Relaxed structures from a DFT study of gaseous TaF4(OH); name: tetrafluoro(hydroxo)tantalum

They can include metastable forms and fragments. An ion may have rearranged or come apart. Learned potentials proposed many of the starting structures.

The neutral form of TaF4(OH) (4 F, 1 H, 1 O and 1 Ta atoms, singlet), relaxed in ωB97X-D3(BJ):
7
pbc="F F F"
Ta 0.142 -0.333 0.101
F 1.908 -0.662 -0.388
F -0.438 -1.666 -1.091
F -0.725 -1.205 1.498
F 0.767 0.955 1.34
O -0.804 0.987 -0.835
H -0.851 1.924 -0.624

The cation of TaF4(OH) (4 F, 1 H, 1 O and 1 Ta atoms, charge +1, doublet), relaxed in ωB97X-D3(BJ):
7
pbc="F F F"
Ta 0.475 -0.42 0.132
F 1.871 -1.434 0.676
F 0.303 -0.958 -1.595
F -0.798 -0.932 1.329
F 1.158 1.252 0.36
O -1.401 0.771 -0.53
H -1.608 1.72 -0.371

The anion of TaF4(OH) (4 F, 1 H, 1 O and 1 Ta atoms, charge -1, doublet), relaxed in ωB97X-D3(BJ):
7
pbc="F F F"
Ta 0.089 -0.428 0.027
F 1.853 -0.504 -0.735
F -0.21 -2.15 -0.863
F -1.223 -1.022 1.301
F 0.697 0.993 1.306
O -0.71 1.164 -0.782
H -0.497 1.947 -0.255
